Relaxed surfaces of Zr3SiC (Cmcm)

Miller indices refer to the conventional cell with roughly a = 3.5 Å, b = 11.3 Å, c = 8.9 Å. A slab's termination, or an adsorbate's site, needn't be the most stable one. Unless it was free, the lattice is the bulk crystal's, which may come from another functional.

A (011) slab (6 C, 6 Si and 18 Zr atoms), relaxed in r2SCAN:
30
Lattice="3.4913 0 0 0 14.2653 0 0 0 24.5904" pbc="T T F"
Zr 1.746 10.692 7.682
Zr 0 13.426 7.664
Zr 0 2.905 8.343
C 1.746 4.33 8.676
C 0 11.534 8.805
Si 1.746 0.787 8.932
Si 1.746 8.049 8.903
Zr 0 5.825 9.256
Zr 0 9.698 10.219
Zr 1.746 12.427 10.154
Zr 1.746 3.537 10.918
Zr 0 0.772 11.05
Zr 1.746 7.378 11.687
Si 0 5.239 12.191
C 1.746 1.678 12.295
C 0 8.811 12.295
Si 0 12.384 12.4
Zr 1.746 10.244 12.903
Zr 0 2.585 13.54
Zr 1.746 14.085 13.672
Zr 1.746 5.195 14.436
Zr 0 7.924 14.371
Zr 0 11.798 15.334
Si 1.746 2.57 15.658
Si 1.746 9.573 15.687
C 0 6.088 15.786
C 1.746 13.292 15.914
Zr 0 0.452 16.247
Zr 0 4.196 16.926
Zr 1.746 6.931 16.908

A (130) slab (10 C, 10 Si and 30 Zr atoms), relaxed in r2SCAN:
50
Lattice="7.6713 0 0 0 8.8208 0 0 0 26.4641" pbc="T T F"
Si 2.062 6.616 7.449
Zr 4.764 6.616 7.814
Zr 7.459 4.907 7.964
Zr 7.459 8.324 7.964
C 5.281 4.417 8.177
C 5.281 8.814 8.177
Zr 3.031 0.434 8.444
Si 0.827 2.205 8.433
Zr 3.031 3.976 8.444
Zr 5.763 2.205 8.727
Si 7.364 6.616 10.09
Zr 2.461 6.616 10.225
Zr 5.186 4.88 10.473
Zr 5.186 8.352 10.473
C 2.91 0.012 10.664
C 2.91 4.399 10.664
Zr 0.659 0.474 10.891
Zr 0.659 3.937 10.891
Zr 3.451 2.205 11.093
Si 6.197 2.205 11.382
Si 4.958 6.616 12.647
Zr 0.061 6.616 12.818
Zr 2.784 4.843 12.932
Zr 2.784 8.388 12.932
C 0.521 0 13.232
C 0.521 4.41 13.232
Zr 5.93 0.433 13.532
Zr 5.93 3.977 13.532
Zr 0.981 2.205 13.646
Si 3.755 2.205 13.817
Si 2.516 6.616 15.082
Zr 5.262 6.616 15.371
Zr 0.383 4.884 15.573
Zr 0.383 8.347 15.573
C 5.803 4.422 15.8
C 5.803 8.809 15.8
Zr 3.527 0.469 15.991
Zr 3.527 3.941 15.991
Zr 6.252 2.205 16.239
Si 1.349 2.205 16.374
Zr 2.951 6.616 17.737
Zr 5.683 4.845 18.02
Si 0.215 6.616 18.031
Zr 5.683 8.386 18.02
C 3.432 0.007 18.287
C 3.432 4.404 18.287
Zr 1.254 0.497 18.5
Zr 1.254 3.914 18.5
Zr 3.95 2.205 18.65
Si 6.652 2.205 19.015

A (001) slab (4 C, 4 Si and 12 Zr atoms), relaxed in r2SCAN with the first 10 atoms held:
20
Lattice="3.4913 0 0 1.7457 5.6056 0 0 0 30.8875" pbc="T T F"
Zr 3.491 0.653 11.91
Si 1.746 2.791 11.91
Zr 3.491 4.136 13.664
C 0 0 14.116
Zr 1.746 1.47 14.567
Si 3.491 2.815 16.321
Zr 1.746 4.952 16.321
Zr 1.746 1.47 18.075
C 0 0 18.526
Zr 3.491 4.136 18.977
Si 3.491 2.895 7.604
Zr 1.746 4.96 7.613
Zr 1.746 1.493 9.213
C 1.746 5.585 9.711
Zr 3.491 4.15 10.199
Zr 3.491 0.671 20.714
Si 1.746 2.805 20.745
Zr 3.491 4.198 22.451
C 3.491 0.065 23.018
Zr 1.746 1.487 23.298

A (010) slab (12 C, 12 Si and 36 Zr atoms), relaxed in r2SCAN:
60
Lattice="6.9827 0 0 0 8.8208 0 0 0 31.8408" pbc="T T F"
Si 0.003 6.616 7.765
Si 1.748 2.205 7.879
Zr 1.706 4.815 8.83
Zr 1.706 8.416 8.83
Zr 5.268 4.884 8.881
Zr 5.268 8.347 8.881
Zr 3.494 2.205 9.863
Zr 6.975 2.205 9.864
C 3.489 4.442 10.254
C 6.981 4.413 10.285
C 3.489 8.789 10.254
C 6.981 8.819 10.285
Zr 3.506 6.616 10.972
Zr 6.968 6.616 10.963
Zr 1.743 0.404 11.814
Zr 5.236 0.415 11.82
Zr 1.743 4.007 11.814
Zr 5.236 3.996 11.82
Si 0.001 2.205 13.097
Si 3.489 2.205 13.088
Si 1.744 6.616 13.118
Si 5.238 6.616 13.12
Zr 0.002 4.859 14.447
Zr 0.002 8.372 14.447
Zr 3.489 4.859 14.451
Zr 3.489 8.372 14.451
Zr 1.746 2.205 15.25
Zr 5.237 2.205 15.25
C 1.746 0 15.92
C 5.237 0 15.92
C 1.746 4.41 15.92
C 5.237 4.41 15.92
Zr 1.745 6.616 16.591
Zr 5.237 6.616 16.59
Zr 0.002 0.449 17.39
Zr 3.49 0.448 17.393
Zr 0.002 3.962 17.39
Zr 3.49 3.962 17.393
Si 1.747 2.205 18.723
Si 5.236 2.205 18.721
Si 3.49 6.616 18.744
Si 0.002 6.616 18.753
Zr 1.749 4.814 20.027
Zr 5.238 4.825 20.021
Zr 1.749 8.417 20.027
Zr 5.238 8.406 20.021
Zr 3.506 2.205 20.878
Zr 6.968 2.205 20.868
C 0.003 0.032 21.587
C 3.493 0.002 21.556
C 0.003 4.379 21.587
C 3.493 4.408 21.556
Zr 3.499 6.616 21.977
Zr 6.98 6.616 21.978
Zr 1.785 0.405 23.011
Zr 5.206 0.474 22.96
Zr 5.206 3.937 22.96
Zr 1.785 4.005 23.011
Si 1.744 6.616 23.962
Si 3.488 2.205 24.076

A (023) slab (8 C, 8 Si and 24 Zr atoms), relaxed in r2SCAN with the first 13 atoms held:
40
Lattice="3.4913 0 0 1.7457 18.9899 0 0 0 26.1101" pbc="T T F"
Si 3.491 6.411 11.097
C 1.746 2.916 11.753
Si 1.746 18.41 12.41
Zr 3.491 9.483 12.708
Zr 3.491 4.008 12.835
Zr 3.491 13.381 12.772
C 1.746 14.893 13.055
Zr 1.746 6.788 13.275
Zr 3.491 16.404 13.338
Zr 1.746 1.313 13.402
Si 1.746 11.376 13.7
C 3.491 7.88 14.357
Si 1.746 4.384 15.013
Zr 1.746 18.569 7.62
Zr 3.491 15.887 8.156
Si 1.746 1.417 8.555
C 1.746 16.916 9.106
Si 3.491 13.515 9.885
Zr 1.746 4.453 10.196
Zr 1.746 8.418 10.246
Zr 3.491 18.023 10.267
C 3.491 9.86 10.355
Zr 3.491 1.809 10.631
Zr 1.746 11.437 10.663
Zr 1.746 15.363 10.839
Zr 1.746 14.396 15.27
Zr 1.746 8.999 15.425
Zr 1.746 18.321 15.469
C 1.746 0.871 15.729
Zr 3.491 2.372 15.896
Zr 3.491 11.727 15.874
Zr 3.491 6.303 15.992
Si 3.491 16.239 16.233
C 1.746 12.869 17.025
Si 3.491 9.363 17.517
Zr 1.746 4.446 17.911
Zr 3.491 13.893 17.965
C 3.491 5.871 18.346
Zr 1.746 7.39 18.437
Zr 1.746 11.191 18.48
